Relaxed structures from a DFT study of MoO3 adsorbed on Mo(111)

They can include metastable forms and reference structures, such as a clean host or a free molecule. Learned potentials proposed many of the starting structures, and made any amorphous part.

A slab (Mo85O3), relaxed in rev-vdW-DF2 with the first 42 atoms held:
88
Lattice="11.7814 0 0 -5.8907 10.203 0 0 0 25" pbc="T T F"
Mo 9.257 0.486 6
Mo 1.683 1.943 6
Mo 5.891 3.401 6
Mo -1.683 4.859 6
Mo 2.525 6.316 6
Mo 6.732 7.774 6
Mo -0.841 9.231 6
Mo 6.732 0.972 6.909
Mo -0.841 2.429 6.909
Mo 3.366 3.887 6.909
Mo 7.574 5.344 6.909
Mo 0 6.802 6.909
Mo 4.208 8.26 6.909
Mo -3.366 9.717 6.909
Mo 0 0 7.818
Mo 4.208 1.458 7.818
Mo 8.415 2.915 7.818
Mo 0.842 4.373 7.818
Mo 5.049 5.83 7.818
Mo -2.525 7.288 7.818
Mo 1.683 8.745 7.818
Mo 9.257 0.486 8.727
Mo 1.683 1.943 8.727
Mo 5.891 3.401 8.727
Mo -1.683 4.859 8.727
Mo 2.525 6.316 8.727
Mo 6.732 7.774 8.727
Mo -0.841 9.231 8.727
Mo 6.732 0.972 9.636
Mo -0.841 2.429 9.636
Mo 3.366 3.887 9.636
Mo 7.574 5.344 9.636
Mo 0 6.802 9.636
Mo 4.208 8.26 9.636
Mo -3.366 9.717 9.636
Mo 0 0 10.545
Mo 4.208 1.458 10.545
Mo 8.415 2.915 10.545
Mo 0.842 4.373 10.545
Mo 5.049 5.83 10.545
Mo -2.525 7.288 10.545
Mo 1.683 8.745 10.545
Mo 9.259 0.483 11.465
Mo 1.683 1.939 11.466
Mo 5.886 3.405 11.464
Mo -1.684 4.859 11.458
Mo 2.528 6.318 11.464
Mo 6.73 7.774 11.466
Mo -0.836 9.233 11.466
Mo 6.73 0.965 12.397
Mo -0.844 2.427 12.407
Mo 3.368 3.882 12.395
Mo 7.574 5.341 12.405
Mo -0.002 6.795 12.406
Mo 4.206 8.256 12.4
Mo -3.369 9.713 12.398
Mo 11.774 0.007 13.289
Mo 4.203 1.456 13.293
Mo 8.41 2.913 13.251
Mo 0.838 4.37 13.253
Mo 5.055 5.829 13.291
Mo -2.528 7.287 13.253
Mo 1.674 8.738 13.289
Mo 9.224 0.501 14.278
Mo 1.679 1.979 14.286
Mo 5.916 3.381 14.28
Mo -1.685 4.853 14.269
Mo 2.521 6.283 14.273
Mo 6.753 7.788 14.282
Mo -0.879 9.209 14.281
Mo 6.718 0.955 15.02
Mo -0.846 2.405 15.026
Mo 3.376 3.885 15.021
Mo 7.552 5.347 15.026
Mo 0.016 6.812 15.022
Mo 4.2 8.255 15.009
Mo -3.38 9.729 15.021
Mo 4.2 1.455 15.739
Mo 5.048 5.837 15.74
Mo 1.681 8.729 15.738
Mo 5.868 10.201 15.738
Mo 8.381 2.886 15.85
Mo 0.868 4.363 15.847
Mo -2.553 7.312 15.842
Mo -1.694 4.854 17.13
O 0.046 4.514 17.648
O -2.262 6.531 17.648
O 8.927 3.518 17.653

A slab (Mo85O3), relaxed in rev-vdW-DF2 with the first 42 atoms held:
88
Lattice="11.7814 0 0 -5.8907 10.203 0 0 0 25" pbc="T T F"
Mo 9.257 0.486 6
Mo 1.683 1.943 6
Mo 5.891 3.401 6
Mo -1.683 4.859 6
Mo 2.525 6.316 6
Mo 6.732 7.774 6
Mo -0.841 9.231 6
Mo 6.732 0.972 6.909
Mo -0.841 2.429 6.909
Mo 3.366 3.887 6.909
Mo 7.574 5.344 6.909
Mo 0 6.802 6.909
Mo 4.208 8.26 6.909
Mo -3.366 9.717 6.909
Mo 0 0 7.818
Mo 4.208 1.458 7.818
Mo 8.415 2.915 7.818
Mo 0.842 4.373 7.818
Mo 5.049 5.83 7.818
Mo -2.525 7.288 7.818
Mo 1.683 8.745 7.818
Mo 9.257 0.486 8.727
Mo 1.683 1.943 8.727
Mo 5.891 3.401 8.727
Mo -1.683 4.859 8.727
Mo 2.525 6.316 8.727
Mo 6.732 7.774 8.727
Mo -0.841 9.231 8.727
Mo 6.732 0.972 9.636
Mo -0.841 2.429 9.636
Mo 3.366 3.887 9.636
Mo 7.574 5.344 9.636
Mo 0 6.802 9.636
Mo 4.208 8.26 9.636
Mo -3.366 9.717 9.636
Mo 0 0 10.545
Mo 4.208 1.458 10.545
Mo 8.415 2.915 10.545
Mo 0.842 4.373 10.545
Mo 5.049 5.83 10.545
Mo -2.525 7.288 10.545
Mo 1.683 8.745 10.545
Mo 9.263 0.491 11.472
Mo 1.685 1.936 11.47
Mo 5.89 3.402 11.475
Mo -1.689 4.851 11.465
Mo 2.533 6.314 11.464
Mo 6.725 7.777 11.469
Mo -0.845 9.24 11.466
Mo -0.001 6.798 12.288
Mo 6.732 0.964 12.403
Mo -0.836 2.427 12.403
Mo 3.361 3.88 12.404
Mo 7.57 5.346 12.405
Mo 4.203 8.261 12.402
Mo -3.371 9.706 12.402
Mo 11.777 0 13.31
Mo 4.198 1.462 13.309
Mo 8.403 2.909 13.307
Mo 0.83 4.391 13.256
Mo 5.051 5.827 13.308
Mo -2.507 7.279 13.261
Mo 1.664 8.725 13.258
Mo -1.695 4.853 14.203
Mo 2.522 6.313 14.2
Mo -0.85 9.227 14.202
Mo 9.222 0.455 14.268
Mo 1.662 1.974 14.275
Mo 5.882 3.399 14.282
Mo 6.761 7.763 14.273
Mo 6.733 0.922 15.038
Mo -0.829 2.455 15.032
Mo 3.315 3.896 15.04
Mo 7.596 5.371 15.043
Mo -0.008 6.794 14.95
Mo 4.167 8.263 15.03
Mo -3.363 9.679 15.032
Mo 4.188 1.458 15.742
Mo 8.401 2.898 15.741
Mo 5.05 5.833 15.745
Mo 5.877 10.201 15.745
Mo 0.833 4.362 15.921
Mo -2.545 7.286 15.924
Mo 1.676 8.748 15.918
Mo -0.012 6.8 17.424
O 0.581 5.066 17.735
O -1.812 7.146 17.739
O 1.183 8.188 17.734

A slab (Mo85O3), relaxed in rev-vdW-DF2 with the first 42 atoms held:
88
Lattice="11.7814 0 0 -5.8907 10.203 0 0 0 25" pbc="T T F"
Mo 9.257 0.486 6
Mo 1.683 1.943 6
Mo 5.891 3.401 6
Mo -1.683 4.859 6
Mo 2.525 6.316 6
Mo 6.732 7.774 6
Mo -0.841 9.231 6
Mo 6.732 0.972 6.909
Mo -0.841 2.429 6.909
Mo 3.366 3.887 6.909
Mo 7.574 5.344 6.909
Mo 0 6.802 6.909
Mo 4.208 8.26 6.909
Mo -3.366 9.717 6.909
Mo 0 0 7.818
Mo 4.208 1.458 7.818
Mo 8.415 2.915 7.818
Mo 0.842 4.373 7.818
Mo 5.049 5.83 7.818
Mo -2.525 7.288 7.818
Mo 1.683 8.745 7.818
Mo 9.257 0.486 8.727
Mo 1.683 1.943 8.727
Mo 5.891 3.401 8.727
Mo -1.683 4.859 8.727
Mo 2.525 6.316 8.727
Mo 6.732 7.774 8.727
Mo -0.841 9.231 8.727
Mo 6.732 0.972 9.636
Mo -0.841 2.429 9.636
Mo 3.366 3.887 9.636
Mo 7.574 5.344 9.636
Mo 0 6.802 9.636
Mo 4.208 8.26 9.636
Mo -3.366 9.717 9.636
Mo 0 0 10.545
Mo 4.208 1.458 10.545
Mo 8.415 2.915 10.545
Mo 0.842 4.373 10.545
Mo 5.049 5.83 10.545
Mo -2.525 7.288 10.545
Mo 1.683 8.745 10.545
Mo -0.843 9.235 11.442
Mo 9.257 0.48 11.463
Mo 1.687 1.941 11.476
Mo 5.89 3.395 11.462
Mo -1.683 4.856 11.464
Mo 2.516 6.321 11.473
Mo 6.727 7.776 11.464
Mo 6.726 0.962 12.387
Mo -0.84 2.433 12.387
Mo 3.364 3.885 12.393
Mo 7.568 5.335 12.386
Mo -0.02 6.796 12.395
Mo 4.211 8.258 12.395
Mo -3.369 9.696 12.397
Mo 4.195 1.443 13.306
Mo 8.412 2.898 13.286
Mo 0.824 4.392 13.305
Mo 5.044 5.828 13.287
Mo -2.535 7.281 13.272
Mo 1.667 8.733 13.307
Mo -5.874 10.199 13.303
Mo 9.279 0.49 14.239
Mo 1.691 1.945 14.244
Mo 5.887 3.41 14.248
Mo 2.506 6.321 14.241
Mo -0.871 9.199 14.213
Mo -1.71 4.902 14.281
Mo 6.769 7.761 14.279
Mo -0.835 2.432 15.005
Mo 3.368 3.907 15.011
Mo 7.534 5.295 15.007
Mo 4.214 8.264 15.005
Mo 6.739 0.973 15.059
Mo 0.003 6.765 15.154
Mo -3.415 9.723 15.153
Mo 5.027 5.831 15.74
Mo 11.711 0.022 15.774
Mo 4.24 1.49 15.808
Mo 8.423 2.882 15.753
Mo 0.833 4.315 15.767
Mo 1.71 8.806 15.814
Mo -2.645 7.156 15.946
Mo -0.991 9.067 16.736
O 3.366 0.117 16.996
O 0.473 7.731 16.991
O -2.19 7.68 17.647

A slab (Mo85O3), relaxed in rev-vdW-DF2 with the first 42 atoms held:
88
Lattice="11.7814 0 0 -5.8907 10.203 0 0 0 25" pbc="T T F"
Mo 9.257 0.486 6
Mo 1.683 1.943 6
Mo 5.891 3.401 6
Mo -1.683 4.859 6
Mo 2.525 6.316 6
Mo 6.732 7.774 6
Mo -0.841 9.231 6
Mo 6.732 0.972 6.909
Mo -0.841 2.429 6.909
Mo 3.366 3.887 6.909
Mo 7.574 5.344 6.909
Mo 0 6.802 6.909
Mo 4.208 8.26 6.909
Mo -3.366 9.717 6.909
Mo 0 0 7.818
Mo 4.208 1.458 7.818
Mo 8.415 2.915 7.818
Mo 0.842 4.373 7.818
Mo 5.049 5.83 7.818
Mo -2.525 7.288 7.818
Mo 1.683 8.745 7.818
Mo 9.257 0.486 8.727
Mo 1.683 1.943 8.727
Mo 5.891 3.401 8.727
Mo -1.683 4.859 8.727
Mo 2.525 6.316 8.727
Mo 6.732 7.774 8.727
Mo -0.841 9.231 8.727
Mo 6.732 0.972 9.636
Mo -0.841 2.429 9.636
Mo 3.366 3.887 9.636
Mo 7.574 5.344 9.636
Mo 0 6.802 9.636
Mo 4.208 8.26 9.636
Mo -3.366 9.717 9.636
Mo 0 0 10.545
Mo 4.208 1.458 10.545
Mo 8.415 2.915 10.545
Mo 0.842 4.373 10.545
Mo 5.049 5.83 10.545
Mo -2.525 7.288 10.545
Mo 1.683 8.745 10.545
Mo -1.688 4.867 11.447
Mo 9.259 0.482 11.463
Mo 1.681 1.943 11.467
Mo 5.881 3.408 11.466
Mo 2.53 6.316 11.466
Mo 6.736 7.767 11.472
Mo -0.839 9.227 11.464
Mo 6.729 0.967 12.386
Mo -0.85 2.431 12.397
Mo 3.371 3.883 12.399
Mo 7.57 5.326 12.396
Mo -0.007 6.794 12.399
Mo 4.209 8.249 12.394
Mo -3.365 9.714 12.396
Mo 11.773 0.008 13.286
Mo 4.202 1.463 13.289
Mo 8.395 2.917 13.262
Mo 0.841 4.372 13.267
Mo 5.066 5.821 13.314
Mo -2.54 7.266 13.303
Mo 1.683 8.73 13.286
Mo -1.688 4.824 14.241
Mo 9.23 0.493 14.25
Mo 1.673 1.973 14.261
Mo 5.946 3.389 14.292
Mo 2.515 6.276 14.265
Mo 6.738 7.77 14.252
Mo -0.843 9.252 14.255
Mo 6.718 0.942 15.013
Mo -0.851 2.407 15.025
Mo 3.371 3.884 15.024
Mo 0.004 6.816 15.038
Mo 4.207 8.255 15.006
Mo -3.372 9.739 15.008
Mo 7.54 5.34 15.159
Mo 4.191 1.462 15.738
Mo 1.684 8.73 15.745
Mo 5.87 10.195 15.734
Mo 4.993 5.846 15.774
Mo -2.479 7.341 15.788
Mo 8.377 2.792 15.922
Mo 0.831 4.377 15.877
Mo -1.783 4.731 16.906
O -3.348 5.942 16.985
O -0.069 4.514 17.619
O 8.817 3.371 17.663

A slab (Mo85O3), relaxed in rev-vdW-DF2 with the first 42 atoms held:
88
Lattice="11.7814 0 0 -5.8907 10.203 0 0 0 25" pbc="T T F"
Mo 9.257 0.486 6
Mo 1.683 1.943 6
Mo 5.891 3.401 6
Mo -1.683 4.859 6
Mo 2.525 6.316 6
Mo 6.732 7.774 6
Mo -0.841 9.231 6
Mo 6.732 0.972 6.909
Mo -0.841 2.429 6.909
Mo 3.366 3.887 6.909
Mo 7.574 5.344 6.909
Mo 0 6.802 6.909
Mo 4.208 8.26 6.909
Mo -3.366 9.717 6.909
Mo 0 0 7.818
Mo 4.208 1.458 7.818
Mo 8.415 2.915 7.818
Mo 0.842 4.373 7.818
Mo 5.049 5.83 7.818
Mo -2.525 7.288 7.818
Mo 1.683 8.745 7.818
Mo 9.257 0.486 8.727
Mo 1.683 1.943 8.727
Mo 5.891 3.401 8.727
Mo -1.683 4.859 8.727
Mo 2.525 6.316 8.727
Mo 6.732 7.774 8.727
Mo -0.841 9.231 8.727
Mo 6.732 0.972 9.636
Mo -0.841 2.429 9.636
Mo 3.366 3.887 9.636
Mo 7.574 5.344 9.636
Mo 0 6.802 9.636
Mo 4.208 8.26 9.636
Mo -3.366 9.717 9.636
Mo 0 0 10.545
Mo 4.208 1.458 10.545
Mo 8.415 2.915 10.545
Mo 0.842 4.373 10.545
Mo 5.049 5.83 10.545
Mo -2.525 7.288 10.545
Mo 1.683 8.745 10.545
Mo -1.679 4.856 11.448
Mo 9.259 0.483 11.466
Mo 1.674 1.946 11.473
Mo 5.888 3.402 11.463
Mo 2.522 6.312 11.461
Mo 6.731 7.777 11.47
Mo -0.837 9.232 11.464
Mo 6.727 0.96 12.394
Mo -0.86 2.422 12.398
Mo 3.363 3.885 12.391
Mo 7.577 5.334 12.397
Mo -0.003 6.792 12.393
Mo 4.209 8.266 12.391
Mo -3.372 9.716 12.396
Mo 11.762 0.02 13.31
Mo 4.201 1.45 13.293
Mo 8.417 2.902 13.265
Mo 0.817 4.356 13.304
Mo 5.06 5.833 13.281
Mo -2.527 7.289 13.267
Mo 1.674 8.736 13.291
Mo -1.718 4.849 14.241
Mo 2.554 6.322 14.242
Mo 9.223 0.536 14.29
Mo 1.665 1.954 14.255
Mo 5.895 3.376 14.251
Mo 6.76 7.79 14.267
Mo -0.882 9.203 14.266
Mo 6.695 0.935 15.013
Mo 3.379 3.892 15.002
Mo 7.548 5.342 15.026
Mo 0.024 6.802 15.04
Mo 4.208 8.261 15.006
Mo -3.37 9.733 15.024
Mo -0.854 2.398 15.162
Mo 4.193 1.451 15.743
Mo 5.042 5.84 15.737
Mo 1.697 8.712 15.748
Mo 0.885 4.442 15.795
Mo 5.875 10.153 15.766
Mo 8.289 2.865 15.919
Mo -2.536 7.284 15.869
Mo -1.794 4.758 16.906
O -0.38 3.369 16.977
O -2.236 6.426 17.617
O 8.807 3.396 17.655
